Relaxed point defects in MgSnN2 (Fd-3m)

Each is one defect in a periodic cell, named by the atoms that it adds and removes. Nearby atoms may have rearranged, and its site needn't be the most stable one. Unless it was free, the lattice is the bulk crystal's, which may come from another functional.

Al in place of one Sn atom (AlMg24N48Sn23, charge +1), loosely relaxed in r2SCAN+rVV10:
96
Lattice="8.9316 4.4658 -4.4658 4.4658 -8.9316 -4.4658 -4.4658 -4.4658 -8.9316" pbc="T T T"
N 6.671 -6.737 -15.657
Sn 6.702 -8.942 -15.648
Mg 8.902 -6.702 -15.623
Mg 4.468 -8.958 -13.548
N 6.729 -8.964 -13.446
Sn 2.26 -6.715 -13.391
N 4.451 -6.723 -13.406
Mg 6.698 -6.695 -13.407
N 8.983 -6.721 -13.387
Sn 4.481 -4.484 -13.392
Mg 8.93 -4.458 -13.371
N 6.683 -4.423 -13.393
N 4.505 -2.255 -13.379
Sn 6.704 -2.234 -13.384
Mg 2.245 -11.139 -13.335
N 2.256 -8.911 -13.301
N -0.011 -8.89 -11.178
N 2.236 -6.756 -11.185
Sn -0.026 -6.663 -11.168
Sn 8.941 -6.696 -11.175
N 6.75 -6.63 -11.201
N -0.084 -4.472 -11.185
Mg 2.274 -4.467 -11.156
Sn 6.708 -4.462 -11.171
Mg 11.154 -4.459 -11.15
N 4.499 -4.446 -11.195
N 6.685 -2.258 -11.193
N 2.253 -2.213 -11.155
Sn 4.474 -2.237 -11.17
N 4.454 -0.016 -11.152
N 2.319 -11.061 -11.118
Sn 2.118 -8.92 -11.084
Mg 4.496 -6.732 -11.097
N 8.924 -4.483 -11.144
Mg 8.937 -2.226 -11.149
N 4.912 -8.922 -10.611
N -0.027 -6.65 -8.967
Sn 6.597 -6.748 -9.01
N 8.848 -6.739 -8.979
N 6.716 -4.512 -8.97
N 4.445 -2.213 -8.971
Sn 4.499 -0.002 -8.959
N 2.314 -8.944 -8.933
Mg 2.259 -6.694 -8.923
N 4.429 -6.713 -8.868
N -2.214 -4.469 -8.918
Mg 4.464 -4.487 -8.938
Sn 8.911 -4.488 -8.942
N 11.13 -4.454 -8.911
Mg 13.378 -4.459 -8.925
Sn -0.002 -4.438 -8.897
N 2.184 -4.439 -8.933
N 8.948 -2.269 -8.903
N 0.029 -2.203 -8.852
Sn 2.237 -2.244 -8.943
Mg 6.7 -2.239 -8.941
Sn 11.153 -2.23 -8.931
N 6.677 0.017 -8.909
Al 4.295 -8.924 -8.756
N 4.474 -8.902 -6.774
N 6.67 -6.789 -6.784
Mg 6.681 -4.468 -6.757
N 8.942 -4.469 -6.752
Mg 2.384 -0.002 -6.849
N 2.242 -6.659 -6.659
Sn 4.449 -6.695 -6.721
Mg -2.205 -4.471 -6.677
Sn 2.235 -4.468 -6.696
N 4.474 -4.491 -6.652
N 0.024 -4.419 -6.709
N 2.262 -2.308 -6.744
Mg 4.476 -2.247 -6.698
N 6.725 -2.223 -6.668
Sn 8.931 -2.245 -6.709
N 4.51 0.015 -6.726
Sn 6.714 -0.011 -6.704
N 8.912 -0.045 -6.658
Mg 11.149 -0.002 -6.703
N 6.669 2.198 -6.7
Sn 0.073 -2.181 -6.587
N 1.689 -0.007 -4.906
N 4.449 -6.668 -4.488
N 2.253 -4.486 -4.481
Sn 4.444 -4.458 -4.468
Mg -0.003 -4.445 -4.452
Mg 2.156 -2.199 -4.484
Mg 4.616 0.011 -4.479
N 6.753 -0.038 -4.48
Mg 6.731 2.232 -4.479
Sn -2.197 -2.224 -4.438
N -0.058 -2.209 -4.418
N 4.489 -2.23 -4.427
Mg -0.008 -2.225 -2.251
Mg 4.449 2.212 -2.29
N 2.248 -2.151 -2.241
Sn 2.165 0.009 -2.115

Al in place of one Sn atom (AlMg52N104Sn51, charge -1), relaxed in r2SCAN+rVV10:
208
Lattice="13.3974 0 -4.4658 4.4658 -13.3974 0 0 4.4658 -13.3974" pbc="T T T"
N 13.423 -8.91 -15.658
N 15.608 -6.723 -15.655
N 11.141 -2.257 -15.655
N 13.42 0.025 -15.659
Sn 15.632 -8.932 -15.631
N 11.188 -6.676 -15.605
Sn 13.397 -6.701 -15.631
Sn 11.161 -4.466 -15.628
N 13.372 -4.491 -15.605
Mg 15.635 -4.467 -15.626
Mg 13.396 -2.233 -15.632
N 8.908 -0.025 -15.604
Mg 11.161 0 -15.636
Mg 8.933 2.228 -15.635
Sn 13.397 2.234 -15.632
N 11.189 2.257 -15.608
N 6.722 -8.955 -13.42
N 15.659 -8.955 -13.423
Sn 8.93 -8.92 -13.386
N 11.14 -8.907 -13.372
Mg 13.398 -8.932 -13.396
N 4.443 -6.675 -13.42
Mg 6.706 -6.691 -13.382
N 8.958 -6.716 -13.363
Sn 11.162 -6.696 -13.391
N 13.374 -6.676 -13.423
Mg 15.636 -6.695 -13.397
Sn 4.477 -4.468 -13.385
Mg 8.934 -4.463 -13.366
N 11.187 -4.49 -13.42
Sn 13.392 -4.467 -13.392
N 6.681 -4.439 -13.362
N 15.604 -4.442 -13.372
N 4.491 -2.257 -13.373
N 13.423 -2.257 -13.373
Sn 6.703 -2.236 -13.392
N 8.908 -2.211 -13.42
Mg 11.161 -2.236 -13.391
N 2.205 0.026 -13.375
Mg 4.467 0 -13.397
N 6.723 -0.024 -13.423
Sn 8.933 -0.005 -13.392
N 11.142 0.026 -13.373
Mg 13.397 -0.001 -13.398
Sn 2.232 2.235 -13.397
Mg 6.698 2.234 -13.397
N 8.957 2.208 -13.372
Sn 11.166 2.233 -13.397
N 4.441 2.262 -13.42
N 13.376 2.26 -13.423
Mg 6.706 -8.916 -11.157
N 8.958 -8.897 -11.182
Sn 11.162 -8.926 -11.161
Mg 15.632 -8.931 -11.165
Mg 4.482 -6.691 -11.157
N 11.149 -6.725 -11.19
Mg 13.391 -6.696 -11.161
N 4.501 -4.439 -11.181
N 13.42 -4.443 -11.186
Sn 4.472 -2.236 -11.161
N 6.673 -2.248 -11.19
Sn 13.392 -2.237 -11.161
Sn 2.232 -0.001 -11.166
Mg 6.702 -0.006 -11.161
N 8.955 0.022 -11.186
Sn 11.161 -0.006 -11.161
N 2.209 2.21 -11.189
Mg 4.466 2.238 -11.161
Sn 8.931 2.231 -11.161
N 11.141 2.207 -11.188
N 4.443 -8.955 -11.141
N 13.374 -8.957 -11.14
N 6.724 -6.673 -11.139
Sn 8.94 -6.658 -11.124
N 15.655 -6.675 -11.141
Sn 6.739 -4.458 -11.123
N 8.917 -4.48 -11.068
Mg 11.126 -4.466 -11.125
Mg 8.932 -2.272 -11.126
N 2.258 -2.209 -11.141
N 11.19 -2.208 -11.149
N 4.44 -0.024 -11.142
N 13.373 -0.025 -11.14
N 6.723 2.258 -11.141
N 13.373 -11.138 -8.955
N 11.187 -8.955 -8.955
N 4.443 -2.211 -8.955
N 13.362 -2.215 -8.958
N 2.258 -0.026 -8.957
N 11.181 -0.035 -8.958
Mg 15.626 -11.17 -8.93
Sn 4.478 -8.92 -8.934
N 6.682 -8.897 -8.905
Mg 8.935 -8.9 -8.93
Sn 13.392 -8.926 -8.931
N 15.605 -8.906 -8.906
N 4.501 -6.716 -8.905
Sn 6.74 -6.658 -8.923
Mg 11.126 -6.661 -8.931
N 13.42 -6.721 -8.908
Sn 15.628 -6.696 -8.932
N 8.917 -6.603 -8.946
Mg 4.498 -4.464 -8.929
N 6.797 -4.481 -8.946
Al 8.93 -4.465 -8.931
N 11.068 -4.451 -8.917
Mg 13.366 -4.468 -8.934
Mg 6.737 -2.271 -8.932
N 8.946 -2.33 -8.917
Sn 11.123 -2.274 -8.94
Sn 2.235 -2.236 -8.931
Sn 4.471 -0.005 -8.932
N 6.677 0.023 -8.908
Mg 8.929 -0.032 -8.933
Sn 13.385 -0.012 -8.929
Mg 2.237 2.238 -8.933
N 4.491 2.206 -8.908
Sn 6.699 2.233 -8.932
N 8.946 -4.452 -6.796
Sn 8.932 -11.163 -6.702
N 11.141 -11.19 -6.722
Mg 13.398 -11.17 -6.702
N 6.722 -11.139 -6.675
N 15.655 -11.142 -6.674
N 8.908 -8.954 -6.677
N 4.49 -8.907 -6.723
Sn 6.702 -8.926 -6.702
Mg 11.161 -8.926 -6.702
N 13.423 -8.908 -6.721
Sn 15.631 -8.931 -6.697
Sn 4.471 -6.695 -6.702
N 6.673 -6.724 -6.714
Mg 8.931 -6.66 -6.737
N 11.19 -6.683 -6.673
Sn 13.391 -6.696 -6.702
N 15.605 -6.723 -6.722
Sn 2.233 -4.466 -6.699
N 4.443 -4.489 -6.677
Mg 6.737 -4.466 -6.737
Sn 11.124 -4.474 -6.74
N 13.363 -4.492 -6.682
N 2.208 -2.257 -6.722
Sn 8.923 -2.274 -6.739
N 11.139 -2.259 -6.724
Mg 4.472 -2.236 -6.701
N 6.714 -2.207 -6.673
Mg 13.382 -2.241 -6.706
Mg 2.231 -0.001 -6.698
N 4.489 0.025 -6.723
Sn 6.702 -0.006 -6.702
N 8.905 -0.035 -6.681
Mg 11.157 -0.016 -6.706
N 13.42 0.023 -6.722
Mg 0 2.233 -6.699
Sn 6.697 -11.165 -4.466
Mg 11.165 -11.166 -4.466
Sn 15.632 -11.166 -4.466
N 8.906 -11.14 -4.491
N 6.721 -8.958 -4.49
N 15.658 -8.958 -4.488
Mg 4.466 -8.931 -4.465
Sn 8.931 -8.926 -4.471
Mg 13.396 -8.932 -4.466
N 4.44 -6.674 -4.489
Mg 6.702 -6.696 -4.472
Sn 11.161 -6.696 -4.471
N 13.373 -6.675 -4.49
N 2.259 -4.49 -4.491
Sn 4.471 -4.465 -4.471
Mg 8.93 -4.469 -4.497
N 11.182 -4.493 -4.501
Sn 13.386 -4.464 -4.478
Mg 2.227 -2.237 -4.466
Sn 6.702 -2.236 -4.472
N 8.905 -2.216 -4.5
Mg 11.157 -2.241 -4.481
Mg 4.465 0 -4.467
N 6.723 -0.025 -4.49
Sn 8.934 -0.012 -4.477
N 4.487 -11.193 -4.44
N 13.423 -11.194 -4.443
N 11.14 -8.908 -4.44
N 8.955 -6.721 -4.443
N 6.676 -4.442 -4.443
N 4.49 -2.256 -4.44
N 13.42 -2.257 -4.443
N 2.204 0.023 -4.44
N 11.141 0.023 -4.443
N 6.674 -11.189 -2.255
N 8.955 -8.907 -2.259
N 4.491 -4.441 -2.258
N 6.675 -2.256 -2.258
Sn 4.466 -11.166 -2.231
Mg 8.93 -11.16 -2.228
N 4.443 -8.957 -2.204
Mg 6.702 -8.932 -2.227
Mg 4.467 -6.699 -2.231
N 6.722 -6.675 -2.208
Sn 8.932 -6.699 -2.233
Mg 2.228 -4.465 -2.237
Sn 6.702 -4.466 -2.235
N 2.255 -2.209 -2.208
Sn 4.466 -2.231 -2.232
Sn 2.231 0 -2.232
N 4.44 -0.022 -2.205
Mg 6.699 0 -2.233
Mg 2.233 -6.699 0
Mg 0 0 0

Al in place of one Sn atom (AlMg52N104Sn51, atomic moments summing to 0.7 μB), relaxed in r2SCAN+rVV10:
208
Lattice="13.3974 0 -4.4658 4.4658 -13.3974 0 0 4.4658 -13.3974" pbc="T T T"
N 13.423 -8.91 -15.657
N 15.607 -6.723 -15.654
N 11.14 -2.257 -15.655
N 13.42 0.025 -15.659
Sn 15.632 -8.932 -15.631
N 11.188 -6.675 -15.605
Sn 13.397 -6.701 -15.631
Sn 11.161 -4.465 -15.629
N 13.371 -4.492 -15.605
Mg 15.633 -4.467 -15.626
Mg 13.396 -2.233 -15.632
N 8.908 -0.025 -15.604
Mg 11.161 0 -15.635
Mg 8.933 2.228 -15.633
Sn 13.397 2.233 -15.632
N 11.189 2.257 -15.608
N 6.723 -8.954 -13.42
N 15.66 -8.955 -13.421
Sn 8.93 -8.92 -13.387
N 11.14 -8.906 -13.372
Mg 13.398 -8.932 -13.396
N 4.444 -6.675 -13.419
Mg 6.706 -6.691 -13.383
N 8.958 -6.715 -13.362
Sn 11.162 -6.695 -13.392
N 13.373 -6.676 -13.422
Mg 15.635 -6.695 -13.398
Sn 4.476 -4.467 -13.385
Mg 8.933 -4.463 -13.368
N 11.186 -4.49 -13.419
Sn 13.391 -4.467 -13.392
N 6.682 -4.438 -13.361
N 15.604 -4.443 -13.372
N 4.491 -2.257 -13.372
N 13.422 -2.258 -13.373
Sn 6.703 -2.235 -13.392
N 8.909 -2.211 -13.419
Mg 11.161 -2.236 -13.393
N 2.205 0.026 -13.376
Mg 4.467 0 -13.397
N 6.723 -0.024 -13.422
Sn 8.933 -0.005 -13.391
N 11.142 0.026 -13.373
Mg 13.396 -0.001 -13.398
Sn 2.232 2.234 -13.397
Mg 6.699 2.234 -13.396
N 8.957 2.207 -13.371
Sn 11.167 2.233 -13.397
N 4.441 2.263 -13.42
N 13.376 2.261 -13.422
Mg 6.707 -8.918 -11.157
N 8.959 -8.896 -11.181
Sn 11.162 -8.927 -11.16
Mg 15.633 -8.931 -11.164
Mg 4.479 -6.691 -11.157
N 11.149 -6.724 -11.189
Mg 13.393 -6.696 -11.162
N 4.5 -4.439 -11.18
N 13.42 -4.443 -11.186
Sn 4.471 -2.236 -11.161
N 6.674 -2.249 -11.189
Sn 13.392 -2.237 -11.162
Sn 2.232 -0.001 -11.167
Mg 6.701 -0.005 -11.162
N 8.955 0.022 -11.185
Sn 11.16 -0.005 -11.162
N 2.208 2.21 -11.189
Mg 4.466 2.237 -11.161
Sn 8.931 2.231 -11.161
N 11.141 2.208 -11.187
N 4.443 -8.954 -11.141
N 13.374 -8.956 -11.139
N 6.726 -6.672 -11.137
Sn 8.941 -6.66 -11.126
N 15.656 -6.675 -11.141
Sn 6.736 -4.457 -11.126
N 8.917 -4.481 -11.064
Mg 11.128 -4.467 -11.129
Mg 8.93 -2.268 -11.128
N 2.258 -2.21 -11.14
N 11.189 -2.209 -11.149
N 4.44 -0.024 -11.141
N 13.372 -0.026 -11.14
N 6.722 2.258 -11.14
N 13.373 -11.138 -8.954
N 11.186 -8.954 -8.955
N 4.444 -2.211 -8.954
N 13.362 -2.216 -8.958
N 2.257 -0.027 -8.957
N 11.181 -0.036 -8.958
Mg 15.626 -11.168 -8.93
Sn 4.478 -8.921 -8.933
N 6.683 -8.896 -8.905
Mg 8.935 -8.902 -8.929
Sn 13.393 -8.926 -8.93
N 15.606 -8.905 -8.906
N 4.501 -6.716 -8.904
Sn 6.737 -6.661 -8.922
Mg 11.13 -6.664 -8.931
N 13.42 -6.72 -8.908
Sn 15.63 -6.695 -8.931
N 8.918 -6.599 -8.946
Mg 4.495 -4.464 -8.928
N 6.796 -4.481 -8.945
Al 8.932 -4.466 -8.932
N 11.066 -4.451 -8.918
Mg 13.369 -4.468 -8.934
Mg 6.734 -2.268 -8.931
N 8.946 -2.333 -8.917
Sn 11.126 -2.271 -8.941
Sn 2.233 -2.237 -8.931
Sn 4.47 -0.006 -8.933
N 6.677 0.023 -8.908
Mg 8.928 -0.03 -8.933
Sn 13.385 -0.01 -8.929
Mg 2.237 2.236 -8.933
N 4.49 2.206 -8.908
Sn 6.699 2.233 -8.931
N 8.947 -4.451 -6.799
Sn 8.933 -11.163 -6.702
N 11.141 -11.19 -6.723
Mg 13.398 -11.169 -6.701
N 6.723 -11.139 -6.675
N 15.655 -11.142 -6.674
N 8.908 -8.953 -6.678
N 4.492 -8.906 -6.722
Sn 6.703 -8.926 -6.701
Mg 11.163 -8.927 -6.701
N 13.423 -8.908 -6.721
Sn 15.632 -8.931 -6.696
Sn 4.471 -6.695 -6.701
N 6.674 -6.723 -6.714
Mg 8.933 -6.663 -6.734
N 11.19 -6.683 -6.674
Sn 13.393 -6.696 -6.701
N 15.606 -6.722 -6.722
Sn 2.233 -4.466 -6.698
N 4.443 -4.489 -6.677
Mg 6.735 -4.464 -6.734
Sn 11.127 -4.475 -6.737
N 13.363 -4.493 -6.683
N 2.207 -2.257 -6.722
Sn 8.923 -2.271 -6.736
N 11.138 -2.26 -6.726
Mg 4.471 -2.236 -6.701
N 6.714 -2.208 -6.674
Mg 13.384 -2.241 -6.706
Mg 2.231 -0.001 -6.699
N 4.49 0.025 -6.723
Sn 6.701 -0.005 -6.702
N 8.905 -0.036 -6.682
Mg 11.157 -0.014 -6.706
N 13.42 0.022 -6.722
Mg 0 2.233 -6.698
Sn 6.697 -11.165 -4.466
Mg 11.164 -11.166 -4.467
Sn 15.631 -11.166 -4.465
N 8.906 -11.139 -4.492
N 6.722 -8.957 -4.49
N 15.658 -8.958 -4.487
Mg 4.467 -8.931 -4.464
Sn 8.931 -8.926 -4.471
Mg 13.396 -8.932 -4.466
N 4.442 -6.674 -4.489
Mg 6.703 -6.696 -4.47
Sn 11.161 -6.696 -4.47
N 13.372 -6.675 -4.491
N 2.26 -4.489 -4.491
Sn 4.472 -4.465 -4.47
Mg 8.931 -4.469 -4.495
N 11.182 -4.493 -4.502
Sn 13.387 -4.464 -4.477
Mg 2.229 -2.237 -4.465
Sn 6.702 -2.237 -4.47
N 8.905 -2.217 -4.5
Mg 11.157 -2.241 -4.48
Mg 4.466 0.001 -4.466
N 6.723 -0.026 -4.491
Sn 8.934 -0.012 -4.476
N 4.487 -11.193 -4.44
N 13.422 -11.195 -4.443
N 11.14 -8.908 -4.441
N 8.955 -6.72 -4.444
N 6.678 -4.442 -4.444
N 4.49 -2.255 -4.441
N 13.42 -2.257 -4.444
N 2.204 0.023 -4.441
N 11.141 0.022 -4.443
N 6.675 -11.189 -2.255
N 8.955 -8.907 -2.259
N 4.493 -4.44 -2.258
N 6.675 -2.257 -2.258
Sn 4.466 -11.165 -2.231
Mg 8.931 -11.16 -2.23
N 4.443 -8.956 -2.204
Mg 6.703 -8.931 -2.227
Mg 4.467 -6.698 -2.231
N 6.723 -6.675 -2.207
Sn 8.932 -6.699 -2.233
Mg 2.23 -4.465 -2.237
Sn 6.703 -4.466 -2.234
N 2.256 -2.208 -2.209
Sn 4.467 -2.231 -2.231
Sn 2.232 0 -2.232
N 4.44 -0.021 -2.205
Mg 6.699 0 -2.233
Mg 2.233 -6.699 0
Mg 0 0 0
